Relaxed point defects in In4As3P (Pmm2)

Each is one defect in a periodic cell, named by the atoms that it adds and removes. Nearby atoms may have rearranged, and its site needn't be the most stable one. Unless it was free, the lattice is the bulk crystal's, which may come from another functional.

One interstitial P atom (As18In24P7, charge -2, atomic moments summing to 0.5 μB), loosely relaxed in r2SCAN+rVV10:
49
Lattice="0 8.5309 -6.0316 0 8.5309 6.0316 12.7926 0 0" pbc="T T T"
As 2.126 8.702 -4.629
As 10.614 8.546 -4.508
As 6.437 8.576 -4.477
In 2.143 6.509 -3.23
P 8.597 12.23 -3.157
In 6.444 6.388 -2.99
In 10.603 6.371 -2.997
In 10.595 10.738 -3.044
In 2.132 10.796 -3.015
In 6.541 10.772 -3.007
As 0.066 6.533 -1.663
As 4.2 6.524 -1.634
As 0.008 2.224 -1.549
As 4.245 2.238 -1.542
As 8.521 2.156 -1.475
As 4.323 10.768 -1.524
As 12.754 10.751 -1.5
As 8.503 14.829 -1.482
As 0.001 14.914 -1.45
As 8.526 6.24 -1.385
As 4.223 14.942 -1.418
As 8.548 10.306 -1.092
In 0.211 4.447 -0.142
In 4.098 4.441 -0.091
In 4.333 0.108 -0.015
In 12.721 0.076 -0.04
In 4.311 8.6 -0.034
In 12.727 8.576 -0.017
In 8.519 12.642 0.066
In 0.004 12.822 0.125
In 4.255 12.819 0.121
In 8.543 4.135 0.275
In 8.521 8.214 0.355
P 6.101 4.309 1.33
P 11.007 4.283 1.274
P 2.135 4.342 1.505
As 2.131 8.535 1.456
P 2.13 12.809 1.544
P 6.397 12.845 1.537
P 10.647 12.829 1.531
As 10.747 8.419 1.704
As 6.292 8.459 1.69
In 10.683 6.102 3.013
In 6.312 6.182 3.026
In 2.123 6.397 3.018
In 2.128 10.674 2.97
In 10.633 10.734 2.995
In 6.407 10.755 3.001
In 8.512 8.482 5.977

One interstitial As atom (As19In24P6, charge -1), loosely relaxed in r2SCAN+rVV10:
49
Lattice="0 8.5309 -6.0316 0 8.5309 6.0316 12.7926 0 0" pbc="T T T"
In 0.071 8.672 -5.911
As 10.59 8.655 -4.583
As 6.372 8.516 -4.503
As 2.187 8.386 -4.373
In 10.546 6.441 -3.212
In 6.334 6.353 -2.989
In 6.416 10.654 -2.979
In 10.7 10.73 -2.988
In 2.12 6.23 -2.935
In 2.28 10.552 -2.78
As 12.623 6.552 -1.689
As 8.529 6.343 -1.542
As 8.563 10.677 -1.466
As 4.214 14.836 -1.482
As 0.009 2.321 -1.387
As 4.26 6.227 -1.402
As 0.027 10.745 -1.447
As 8.5 14.92 -1.441
As 4.395 10.579 -1.3
As 12.696 15.003 -1.338
In 8.455 0.079 -0.054
In 12.513 4.593 0.033
In 8.593 8.474 -0.049
In 0.028 8.558 0.013
In 4.224 17.029 -0.007
In 4.53 4.006 0.054
In 8.528 4.263 0.074
In 4.212 8.373 0.13
In 4.28 12.774 0.135
In 8.532 12.79 0.086
In 12.778 12.835 0.135
P 1.925 5.387 0.925
As 2.289 3.085 0.956
As 6.47 8.404 1.472
As 10.673 8.541 1.539
P 2.132 12.784 1.524
P 6.422 12.819 1.519
P 10.639 12.781 1.524
P 6.492 4.23 1.606
P 10.571 4.309 1.603
As 2.086 8.649 1.644
In 6.482 10.631 2.821
In 10.733 10.711 3.045
In 6.376 6.327 3.065
In 1.982 6.444 3.146
In 10.63 6.404 3.066
In 2.139 10.799 3.096
As 4.424 10.552 4.369
As 8.52 10.732 4.471

One interstitial As atom (As19In24P6, charge -3), loosely relaxed in r2SCAN+rVV10:
49
Lattice="0 8.5309 -6.0316 0 8.5309 6.0316 12.7926 0 0" pbc="T T T"
In 8.523 8.614 -5.92
As 2.126 8.696 -4.662
As 6.393 8.628 -4.401
As 10.663 8.621 -4.412
In 2.136 6.53 -3.226
In 6.451 6.362 -3.021
In 10.607 6.364 -2.999
In 2.145 10.76 -2.999
In 10.591 10.902 -3.044
In 6.575 10.841 -2.934
As 0.072 6.482 -1.652
As 4.203 6.482 -1.65
As 8.517 2.189 -1.462
As 4.33 10.742 -1.492
As 12.76 10.746 -1.489
As 12.763 14.887 -1.46
As 8.519 6.298 -1.398
As 4.269 14.903 -1.429
As 8.509 15.028 -1.34
As 8.598 10.278 -1.116
In 0.292 4.369 -0.146
In 4.005 4.371 -0.146
In 4.361 0.081 -0.031
In 12.688 8.546 -0.033
In 4.345 8.551 -0.032
In 8.535 12.684 -0.025
In 0.02 12.814 0.142
In 4.245 12.801 0.142
In 8.484 4.22 0.23
In 8.514 8.26 0.386
P 5.988 4.229 1.239
P 11.051 4.282 1.16
As 2.124 8.472 1.408
P 6.421 12.806 1.515
P 10.637 12.821 1.519
P 2.142 4.32 1.555
P 2.132 12.807 1.572
As 6.282 8.38 1.728
As 10.753 8.384 1.733
As 8.551 4.051 2.853
In 2.122 10.61 2.905
In 10.623 6.048 3.003
In 6.397 6.051 3.013
In 2.132 6.387 3.047
In 6.419 10.714 2.99
In 10.621 10.726 2.99
As 0.026 10.713 4.441
As 4.221 10.715 4.434
In 12.688 8.588 5.983

One interstitial As atom (As19In24P6, charge +2, atomic moments summing to 0.5 μB), loosely relaxed in r2SCAN+rVV10:
49
Lattice="0 8.5309 -6.0316 0 8.5309 6.0316 12.7926 0 0" pbc="T T T"
As 6.318 8.51 -4.573
As 10.739 8.512 -4.568
As 2.128 8.549 -4.483
As 8.522 8.92 -3.35
In 2.131 6.345 -3.035
In 6.36 6.301 -3.009
In 10.704 6.3 -3.01
In 2.132 10.754 -3.048
In 6.258 10.84 -3.019
In 10.799 10.84 -3.022
As 8.538 14.826 -1.557
As 0.004 2.226 -1.52
As 4.254 2.221 -1.538
As 8.53 2.222 -1.548
As 0.023 6.383 -1.492
As 4.242 6.385 -1.499
As 8.532 6.364 -1.49
As 0.057 10.693 -1.457
As 4.208 10.694 -1.454
As 8.532 10.74 -1.466
As 0.014 14.886 -1.521
As 4.276 14.883 -1.505
In 0.014 8.519 0.003
In 4.249 8.517 0.003
In 0.03 4.295 0.079
In 4.248 4.29 0.065
In 8.532 4.257 0.1
In 8.532 8.521 0.051
In 0.015 12.817 0.078
In 4.241 12.811 0.09
In 8.524 12.892 0.182
P 2.143 4.284 1.507
P 6.384 4.298 1.479
P 10.68 4.303 1.477
As 2.133 8.538 1.535
As 6.379 8.538 1.522
As 10.68 8.541 1.527
P 2.125 12.82 1.509
P 6.371 12.785 1.507
P 10.684 12.787 1.503
In 2.153 6.353 2.989
In 6.383 6.359 2.976
In 10.693 6.36 2.976
In 2.121 10.736 2.967
In 6.388 10.707 2.986
In 10.675 10.715 2.987
In 8.531 8.527 5.792
In 0.141 8.558 5.876
In 4.111 8.567 5.875

One interstitial As atom (As19In24P6, charge -2, atomic moments summing to 0.6 μB), loosely relaxed in r2SCAN+rVV10:
49
Lattice="0 8.5309 -6.0316 0 8.5309 6.0316 12.7926 0 0" pbc="T T T"
As 2.128 8.704 -4.643
As 6.427 8.569 -4.479
As 10.635 8.559 -4.495
In 2.133 6.517 -3.238
As 8.547 12.291 -3.133
In 6.441 6.379 -2.997
In 10.611 6.371 -3.007
In 10.593 10.717 -2.993
In 2.127 10.791 -3.027
In 6.473 10.75 -3.007
As 0.066 6.526 -1.661
As 4.194 6.528 -1.652
As 0.011 2.234 -1.552
As 4.245 2.228 -1.556
As 8.524 2.162 -1.493
As 4.295 10.76 -1.506
As 12.768 10.752 -1.489
As 8.531 6.271 -1.4
As 0.012 14.914 -1.446
As 4.231 14.929 -1.423
As 8.508 14.883 -1.446
As 8.524 10.282 -1.077
In 12.723 0.086 -0.051
In 0.205 4.447 -0.127
In 4.081 4.439 -0.125
In 4.338 0.099 -0.03
In 4.323 8.583 -0.029
In 12.74 8.57 -0.022
In 8.523 12.646 0.056
In 0.016 12.826 0.132
In 4.252 12.82 0.129
In 8.541 4.161 0.219
In 8.547 8.208 0.388
P 6.078 4.303 1.298
P 11 4.272 1.288
P 2.141 4.338 1.5
As 2.139 8.523 1.455
P 6.401 12.838 1.531
P 10.651 12.829 1.521
P 2.133 12.807 1.556
As 6.3 8.439 1.694
As 10.777 8.415 1.716
In 10.689 6.109 3.029
In 6.327 6.155 3.028
In 2.13 6.39 3.017
In 2.126 10.664 2.965
In 6.407 10.744 2.989
In 10.641 10.738 2.987
In 8.525 8.527 6.012

One interstitial In atom (As18In25P6, charge +3), relaxed in r2SCAN+rVV10:
49
Lattice="0 8.5309 -6.0316 0 8.5309 6.0316 12.7926 0 0" pbc="T T T"
As 6.376 8.551 -4.557
As 10.686 8.56 -4.561
As 2.134 8.554 -4.467
In 10.785 6.244 -3.05
In 2.13 6.331 -3.06
In 2.135 10.777 -3.064
In 6.269 6.241 -3.049
In 8.531 8.554 -3.004
In 6.277 10.866 -3.045
In 10.789 10.866 -3.044
As 8.531 2.239 -1.579
As 0.005 2.204 -1.512
As 4.263 2.207 -1.511
As 8.525 6.339 -1.516
As 0.044 6.393 -1.494
As 4.217 6.392 -1.494
As 0.052 10.712 -1.495
As 4.22 10.713 -1.498
As 8.535 10.765 -1.51
As 0.012 14.898 -1.511
As 4.256 14.9 -1.513
In 0.035 8.551 -0.034
In 4.234 8.552 -0.036
In 0.039 4.29 0.056
In 4.23 4.291 0.058
In 0.041 12.813 0.056
In 4.222 12.813 0.055
In 8.535 4.17 0.162
In 8.531 8.547 0.155
In 8.526 12.929 0.164
P 2.134 4.306 1.502
P 6.372 4.344 1.462
P 10.694 4.345 1.467
As 6.337 8.55 1.52
As 2.135 8.557 1.515
As 10.724 8.552 1.521
P 2.132 12.801 1.506
P 6.362 12.763 1.463
P 10.692 12.766 1.461
In 2.132 6.38 2.972
In 6.367 6.383 2.99
In 10.694 6.386 2.991
In 2.133 10.728 2.981
In 6.367 10.72 2.983
In 10.695 10.723 2.982
As 8.53 6.338 4.461
In 8.531 8.555 5.816
In 0.153 8.55 5.909
In 4.114 8.552 5.907

One interstitial In atom (As18In25P6, charge +1), relaxed in r2SCAN+rVV10:
49
Lattice="0 8.5309 -6.0316 0 8.5309 6.0316 12.7926 0 0" pbc="T T T"
As 6.36 8.535 -4.552
As 2.138 8.528 -4.547
As 10.648 8.542 -4.546
In 10.647 6.122 -3.217
In 10.654 10.971 -3.235
In 2.153 6.346 -3.089
In 6.367 6.364 -3.079
In 2.133 10.699 -3.073
In 6.359 10.713 -3.086
As 0.018 6.395 -1.564
In 10.633 8.548 -1.55
As 8.495 10.671 -1.561
As 4.244 2.207 -1.456
As 8.518 2.17 -1.505
As 12.77 2.165 -1.501
As 4.257 6.357 -1.517
As 8.494 6.41 -1.54
As 0.001 10.661 -1.544
As 4.251 10.694 -1.521
As 8.517 14.895 -1.503
As 12.774 14.894 -1.509
As 4.247 14.842 -1.447
In 4.247 8.526 -0.075
In 0.035 4.303 0.006
In 8.46 4.302 0.011
In 0.035 12.765 0.015
In 8.476 12.763 0.014
In 4.239 4.297 0.109
In 0.242 8.517 0.145
In 4.262 12.748 0.113
In 8.246 8.543 0.162
P 10.644 4.461 1.35
P 10.652 12.629 1.366
P 2.103 4.271 1.508
P 6.381 4.287 1.499
As 10.646 8.536 1.49
P 2.118 12.772 1.502
P 6.4 12.787 1.509
As 2.287 8.519 1.674
As 6.2 8.537 1.684
In 10.643 6.399 3.01
In 10.647 10.679 3.007
In 2.138 6.28 3.056
In 6.359 6.292 3.059
In 2.129 10.76 3.055
In 6.361 10.778 3.06
In 0.004 8.526 6.002
In 4.249 8.526 5.972
In 8.498 8.532 6.002

In in place of one P atom (As18In25P5, charge -2), loosely relaxed in r2SCAN+rVV10:
48
Lattice="0 8.5309 -6.0316 0 8.5309 6.0316 12.7926 0 0" pbc="T T T"
As 2.138 8.508 -4.468
As 6.444 8.604 -4.519
As 10.625 8.6 -4.521
In 6.411 6.391 -3.102
In 10.648 6.391 -3.097
In 2.131 6.322 -3.041
In 6.383 10.749 -2.995
In 10.679 10.749 -2.998
In 2.129 10.667 -2.932
As 4.317 6.384 -1.575
As 12.742 6.383 -1.57
As 8.527 6.333 -1.547
As 8.531 10.701 -1.481
As 8.531 14.893 -1.476
As 4.294 10.631 -1.414
As 12.763 10.626 -1.407
As 4.299 14.966 -1.409
As 12.768 14.966 -1.415
In 8.519 8.486 -0.067
In 0.004 0.07 0.034
In 4.274 0.072 0.038
In 4.339 4.272 0.011
In 12.708 4.261 0.003
In 4.258 8.462 0.03
In 12.785 8.458 0.037
In 8.526 4.26 0.094
In -0.001 12.799 0.064
In 4.268 12.796 0.067
In 8.528 12.795 0.097
In 2.124 4.263 1.49
P 6.434 4.262 1.507
P 10.62 4.268 1.508
As 6.428 8.463 1.511
As 10.613 8.457 1.509
P 2.133 12.794 1.499
P 6.399 12.793 1.509
P 10.659 12.798 1.505
As 2.127 8.543 1.562
In 6.402 10.669 2.938
In 10.646 10.668 2.925
In 6.386 6.312 3.032
In 10.677 6.312 3.036
In 2.13 10.729 2.985
In 2.142 6.383 3.103
As 4.308 10.684 4.466
As 8.528 10.727 4.477
As 12.738 10.68 4.456
In 8.533 8.578 5.964

In in place of one P atom (As18In25P5, charge -1, atomic moments summing to 0.6 μB), relaxed in r2SCAN+rVV10:
48
Lattice="0 8.5309 -6.0316 0 8.5309 6.0316 12.7926 0 0" pbc="T T T"
As 2.138 8.404 -4.52
As 6.42 8.572 -4.51
As 10.651 8.569 -4.51
In 6.393 6.368 -3.074
In 10.668 6.364 -3.076
In 2.131 6.281 -2.996
In 2.118 10.53 -3.029
In 6.403 10.727 -3.002
In 10.651 10.72 -2.995
As 4.309 2.179 -1.521
As 12.751 2.167 -1.526
As 12.757 6.349 -1.505
As 4.3 6.36 -1.514
As 8.531 6.351 -1.546
As 12.781 10.648 -1.47
As 4.267 10.669 -1.487
As 8.523 10.686 -1.461
As 4.269 14.947 -1.473
As 8.531 14.91 -1.464
As 12.789 14.935 -1.479
In 4.286 0.038 0.003
In 8.535 0.036 -0.026
In 12.785 0.026 -0.002
In 8.529 4.261 0.045
In 4.264 8.509 -0.007
In 8.521 8.489 -0.033
In 12.779 8.493 0.01
In 0.013 12.795 0.046
In 4.252 12.803 0.047
In 12.614 4.243 0.099
In 4.439 4.261 0.101
In 8.526 12.798 0.095
In 2.133 4.266 1.505
P 6.505 4.269 1.548
As 6.406 8.491 1.51
As 10.635 8.488 1.517
As 2.13 8.66 1.518
P 2.132 12.798 1.496
P 6.382 12.799 1.495
P 10.675 12.796 1.493
P 10.552 4.264 1.551
In 6.397 10.691 2.947
In 10.659 10.691 2.949
In 6.4 6.342 3.034
In 10.657 6.338 3.034
In 2.136 6.516 2.995
In 2.135 10.783 3.034
As 8.529 10.704 4.486

In in place of one As atom (As17In25P6, charge -2), loosely relaxed in r2SCAN+rVV10:
48
Lattice="0 8.5309 -6.0316 0 8.5309 6.0316 12.7926 0 0" pbc="T T T"
In 8.529 8.528 -6.018
In 2.128 8.526 -4.474
As 6.398 8.53 -4.536
As 10.66 8.534 -4.535
In 2.127 6.311 -2.983
In 6.382 6.386 -3.005
In 10.678 6.387 -3.007
In 2.142 10.739 -2.986
In 6.387 10.676 -3.008
In 10.678 10.675 -3.004
As 8.529 6.375 -1.485
As 8.531 10.689 -1.483
As 4.28 6.31 -1.436
As 12.776 6.306 -1.428
As 4.285 10.757 -1.434
As 12.785 10.756 -1.442
In 8.524 4.225 0.034
In 0.009 8.535 -0.044
In 4.258 8.532 -0.041
In 8.527 8.531 0.009
In 8.533 12.84 0.034
In 4.266 4.21 0.109
In 12.788 4.205 0.117
In 0 12.852 0.111
In 4.274 12.854 0.117
P 6.425 4.206 1.504
P 10.624 4.199 1.501
P 2.132 4.285 1.535
As 2.133 8.528 1.512
As 6.385 8.529 1.517
As 10.672 8.533 1.512
P 2.136 12.77 1.535
P 6.436 12.861 1.504
P 10.632 12.859 1.503
In 10.65 6.305 2.938
In 6.409 10.755 2.943
In 10.655 10.755 2.945
In 6.397 6.307 2.952
In 2.128 6.354 2.991
In 2.133 10.701 2.989
As 4.299 6.36 4.481
As 8.529 6.398 4.485
As 12.745 6.358 4.473
As 4.308 10.71 4.467
As 8.531 10.664 4.489
As 12.754 10.71 4.472
In 0.013 8.532 5.963
In 4.248 8.54 5.967

In in place of one As atom (As17In25P6, charge -1, atomic moments summing to 0.6 μB), relaxed in r2SCAN+rVV10:
48
Lattice="0 8.5309 -6.0316 0 8.5309 6.0316 12.7926 0 0" pbc="T T T"
In 4.361 8.529 -6.016
In 12.669 8.526 -6.014
In 2.139 8.528 -4.479
As 6.477 8.533 -4.495
As 10.574 8.533 -4.479
In 2.094 6.211 -3.065
In 2.124 10.84 -3.077
In 6.393 6.361 -3.015
In 10.653 6.353 -3.001
In 6.391 10.705 -3.011
In 10.656 10.707 -2.999
As 4.302 2.159 -1.514
As 12.778 2.152 -1.502
As 4.246 6.346 -1.51
As 12.782 6.32 -1.473
As 8.518 6.36 -1.472
As 0.003 10.732 -1.492
As 4.251 10.734 -1.495
As 8.524 10.703 -1.474
As 4.315 14.912 -1.516
As 12.778 14.907 -1.507
In 0.019 8.532 -0.057
In 4.251 8.535 -0.057
In 8.527 8.531 0.001
In 8.527 4.231 0.064
In 12.782 4.236 0.105
In 4.265 4.254 0.072
In 4.279 12.822 0.083
In 8.535 12.826 0.067
In 12.79 12.811 0.09
P 6.405 4.23 1.496
P 10.642 4.232 1.515
P 2.135 4.381 1.503
As 2.135 8.531 1.503
As 6.379 8.533 1.504
As 10.684 8.532 1.502
P 2.139 12.686 1.5
P 6.415 12.831 1.504
P 10.655 12.828 1.512
In 6.403 6.323 2.953
In 10.674 6.333 2.967
In 2.15 6.404 3.029
In 2.144 10.661 3.024
In 6.399 10.736 2.962
In 10.676 10.728 2.965
As 8.536 6.374 4.492
As 8.538 10.685 4.49
In 8.527 8.529 5.986

As in place of one In atom (As37In47P12, charge +2), relaxed in r2SCAN+rVV10:
96
Lattice="0 8.5309 -12.0631 0 -8.5309 -12.0631 -12.7926 8.5309 0" pbc="T T T"
P -6.396 4.266 -22.598
In -6.38 2.193 -21.109
In -2.087 2.227 -21.117
In -10.704 6.306 -21.117
In -6.411 6.34 -21.109
As 0.001 -2.171 -19.554
As -4.228 2.151 -19.6
As 0.001 2.173 -19.554
As -8.563 6.382 -19.6
In -4.251 -0.001 -18.097
In 0.001 0.001 -18.076
In -8.54 8.533 -18.097
In 0.001 -4.288 -17.989
In -8.553 4.263 -18.008
In -4.238 4.271 -18.008
In -12.791 12.821 -17.988
As -6.388 0 -16.571
P -6.395 4.266 -16.605
As -6.402 8.532 -16.571
As -2.129 0 -16.549
P -10.678 4.248 -16.535
P -2.113 4.285 -16.535
As -10.662 8.532 -16.55
In -2.139 -2.184 -15.07
In -10.623 2.142 -15.078
In -6.386 2.192 -15.11
In -2.138 2.185 -15.072
In -10.652 6.348 -15.072
In -6.405 6.34 -15.109
In -2.166 6.39 -15.076
In -10.652 10.716 -15.07
As -4.277 -2.162 -13.553
As 0.001 -2.188 -13.551
As -8.51 2.186 -13.555
As -4.276 2.164 -13.553
As 0.001 2.189 -13.552
As -4.28 6.346 -13.555
As -8.515 6.368 -13.553
As -8.513 10.694 -13.553
As -12.79 2.071 -13.463
As 0 6.461 -13.462
As 0.001 -8.528 -12.061
In -8.528 0.001 -12.135
In -4.308 0.002 -12.067
In 0.001 0.001 -12.051
In -8.483 8.531 -12.067
In -4.263 8.531 -12.135
In -4.275 -4.25 -11.971
In -8.516 4.28 -11.97
In -4.275 4.252 -11.97
In -8.517 12.782 -11.971
In -0.001 4.25 -11.911
In -12.79 4.282 -11.911
As -10.763 0.001 -10.613
As -2.028 8.531 -10.612
P -2.142 -4.247 -10.539
As -6.455 0.001 -10.515
As -2.156 0.001 -10.548
P -2.143 4.248 -10.538
P -10.648 4.284 -10.538
P -6.396 4.266 -10.534
As -10.635 8.532 -10.548
As -6.336 8.532 -10.515
P -10.649 12.78 -10.539
In -10.704 2.227 -9.054
In -2.087 6.306 -9.053
In -2.14 -2.164 -9.05
In -6.408 2.193 -9.045
In -2.139 2.166 -9.048
In -6.383 6.34 -9.045
In -10.651 6.367 -9.048
In -10.65 10.697 -9.049
As -4.272 -2.163 -7.525
As 0.001 -2.165 -7.532
As -8.562 2.153 -7.538
As -4.27 2.163 -7.523
As -8.52 6.37 -7.523
As -4.229 6.38 -7.538
As -12.791 10.698 -7.532
As -8.519 10.696 -7.525
In 0.001 0.001 -6.058
In -4.279 -0.001 -6.044
In -8.512 8.534 -6.044
In -8.552 4.271 -5.945
In -4.238 4.262 -5.945
As -2.128 0 -4.52
P -2.114 4.248 -4.472
P -10.677 4.284 -4.472
P -6.395 4.266 -4.541
As -10.663 8.531 -4.52
In -2.165 2.142 -3.015
In -6.401 2.192 -3.046
In -6.39 6.34 -3.045
In -10.627 6.39 -3.014
As -4.278 2.186 -1.492
As -8.513 6.347 -1.492

P in place of one In atom (As36In47P13, charge +2), relaxed in r2SCAN+rVV10:
96
Lattice="0 8.5309 -12.0631 0 -8.5309 -12.0631 -12.7926 8.5309 0" pbc="T T T"
P 0.001 0.004 -24.117
P -6.396 4.266 -22.593
In -6.373 2.193 -21.103
In -2.072 2.222 -21.13
In -10.72 6.311 -21.13
In -6.419 6.34 -21.103
As -4.213 2.15 -19.604
As -8.579 6.383 -19.603
As 0.001 -2.171 -19.547
As 0 2.173 -19.547
In -4.248 -0.001 -18.097
In 0.001 0.001 -18.067
In -8.544 8.533 -18.097
In -0.001 -4.291 -17.983
In -8.564 4.26 -18.008
In -4.228 4.273 -18.008
In -12.791 12.824 -17.983
As -6.389 0.001 -16.575
P -6.396 4.266 -16.615
As -6.402 8.532 -16.575
As -2.129 0.001 -16.543
P -10.685 4.237 -16.521
P -2.108 4.296 -16.52
As -10.662 8.532 -16.543
In -2.137 -2.185 -15.067
In -10.629 2.125 -15.062
In -6.388 2.194 -15.115
In -2.137 2.187 -15.068
In -10.654 6.346 -15.068
In -6.403 6.339 -15.115
In -2.16 6.407 -15.061
In -10.654 10.718 -15.066
As -4.282 -2.16 -13.555
As -8.508 2.189 -13.554
As -4.28 2.163 -13.554
As -4.282 6.344 -13.554
As -8.511 6.37 -13.554
As -8.509 10.693 -13.555
As 0.001 -2.199 -13.545
As 0.001 2.2 -13.545
As -12.791 1.977 -13.403
As 0 6.555 -13.403
In -8.551 0 -12.139
In -4.327 0.001 -12.065
In 0 0.001 -12.052
In -8.465 8.532 -12.064
In -4.24 8.532 -12.139
In -4.279 -4.245 -11.969
In -4.279 4.248 -11.969
In -8.513 4.285 -11.968
In -8.513 12.778 -11.969
In 0 -4.27 -11.913
In 0.001 4.272 -11.914
As -10.849 0.001 -10.672
As -1.944 8.532 -10.671
As -2.164 0.002 -10.555
As -10.628 8.531 -10.555
P -2.144 -4.246 -10.541
As -6.478 0.001 -10.511
P -2.142 4.248 -10.541
P -10.649 4.285 -10.54
P -6.396 4.266 -10.53
As -6.313 8.532 -10.511
P -10.648 12.779 -10.541
In -2.142 -2.161 -9.054
In -10.721 2.221 -9.067
In -2.141 2.164 -9.052
In -2.071 6.311 -9.067
In -10.65 6.369 -9.052
In -10.65 10.694 -9.054
In -6.415 2.193 -9.041
In -6.376 6.34 -9.041
As -4.273 -2.162 -7.528
As 0 -2.168 -7.537
As -8.578 2.15 -7.543
As -4.272 2.164 -7.526
As 0.001 2.17 -7.537
As -8.52 6.369 -7.526
As -4.214 6.382 -7.543
As -8.519 10.695 -7.528
In 0.001 0.001 -6.069
In -4.278 0 -6.047
In -8.513 8.533 -6.047
In -8.563 4.272 -5.945
In -4.228 4.26 -5.945
P -6.396 4.266 -4.551
As -2.126 0 -4.525
P -2.109 4.237 -4.457
P -10.683 4.295 -4.457
As -10.665 8.531 -4.525
In -6.4 2.194 -3.052
In -6.391 6.339 -3.052
In -2.16 2.125 -2.998
In -10.633 6.407 -2.998
As -4.281 2.19 -1.491
As -8.511 6.343 -1.491
